Relaxed structures from a DFT study of gaseous BCl2(OPh); name: dichloro(phenoxy)borane

They can include metastable forms and fragments. An ion may have rearranged or come apart. Learned potentials proposed many of the starting structures.

The neutral form of BCl2(OPh) (1 B, 6 C, 2 Cl, 5 H and 1 O atoms, singlet), relaxed in ωB97X-D3(BJ):
15
pbc="F F F"
B 2.576 1.214 -0.136
Cl 3.866 2.182 -0.817
Cl 2.814 0.409 1.405
C 0.207 -0.947 -0.796
C -0.922 -1.668 -0.405
C -1.919 -1.058 0.36
C -1.784 0.279 0.738
C -0.66 1.011 0.354
C 0.324 0.384 -0.406
O 1.428 1.121 -0.829
H 0.996 -1.405 -1.398
H -1.023 -2.715 -0.703
H -2.803 -1.626 0.66
H -2.562 0.761 1.337
H -0.537 2.059 0.636

The cation of BCl2(OPh) (1 B, 6 C, 2 Cl, 5 H and 1 O atoms, charge +1, doublet), relaxed in ωB97X-D3(BJ):
15
pbc="F F F"
B -1.097 0.757 2.624
Cl -1.911 -0.748 2.842
Cl -1.434 2.186 3.5
C -0.984 -0.083 -0.313
C -0.73 -0.589 -1.56
C 0.612 -0.712 -2.024
C 1.71 -0.306 -1.22
C 1.481 0.209 0.029
C 0.126 0.314 0.509
O -0.028 0.825 1.698
H -2.004 0.031 0.06
H -1.554 -0.896 -2.209
H 0.797 -1.12 -3.022
H 2.728 -0.406 -1.602
H 2.287 0.539 0.689

The anion of BCl2(OPh) (1 B, 6 C, 2 Cl, 5 H and 1 O atoms, charge -1, doublet), relaxed in ωB97X-D3(BJ):
15
pbc="F F F"
B 2.45 0.841 -1.291
Cl 1.671 1.142 -2.975
Cl 3.994 1.839 -1.069
C 0.081 -0.758 -0.642
C -1.062 -1.467 -0.267
C -1.849 -1.06 0.814
C -1.471 0.085 1.527
C -0.332 0.801 1.166
C 0.462 0.391 0.077
O 1.549 1.121 -0.202
H 0.691 -1.074 -1.489
H -1.343 -2.359 -0.839
H -2.744 -1.622 1.097
H -2.072 0.424 2.378
H -0.024 1.695 1.716

The neutral form of BCl(OPh) (1 B, 6 C, 1 Cl, 5 H and 1 O atoms, doublet), relaxed in ωB97X-D3(BJ):
14
pbc="F F F"
B -1.347 -1.344 2.383
Cl -2.484 -1.545 3.692
C 0.855 -0.308 0.656
C 1.702 -0.025 -0.417
C 1.192 0.522 -1.596
C -0.175 0.791 -1.7
C -1.033 0.512 -0.636
C -0.506 -0.041 0.529
O -1.392 -0.279 1.577
H 1.242 -0.729 1.587
H 2.771 -0.233 -0.326
H 1.86 0.743 -2.432
H -0.58 1.222 -2.62
H -2.104 0.714 -0.695

The cation of BCl(OPh) (1 B, 6 C, 1 Cl, 5 H and 1 O atoms, charge +1, singlet), relaxed in ωB97X-D3(BJ):
14
pbc="F F F"
B -1.244 -1.646 2.553
Cl -1.884 -2.455 3.825
C 1.15 -0.279 0.361
C 1.656 0.429 -0.731
C 0.788 1.054 -1.63
C -0.597 0.981 -1.453
C -1.133 0.28 -0.372
C -0.229 -0.32 0.489
O -0.763 -1.043 1.605
H 1.805 -0.775 1.08
H 2.737 0.489 -0.875
H 1.195 1.605 -2.481
H -1.27 1.473 -2.159
H -2.211 0.206 -0.211

The anion of BCl(OPh) (1 B, 6 C, 1 Cl, 5 H and 1 O atoms, charge -1, singlet), relaxed in ωB97X-D3(BJ):
14
pbc="F F F"
B -1.212 -1.509 2.406
Cl -2.686 -1.254 3.635
C 0.873 -0.341 0.642
C 1.712 0.006 -0.417
C 1.2 0.581 -1.586
C -0.177 0.808 -1.681
C -1.026 0.462 -0.628
C -0.51 -0.118 0.542
O -1.379 -0.393 1.544
H 1.252 -0.802 1.556
H 2.788 -0.177 -0.327
H 1.866 0.851 -2.411
H -0.597 1.258 -2.587
H -2.104 0.629 -0.688
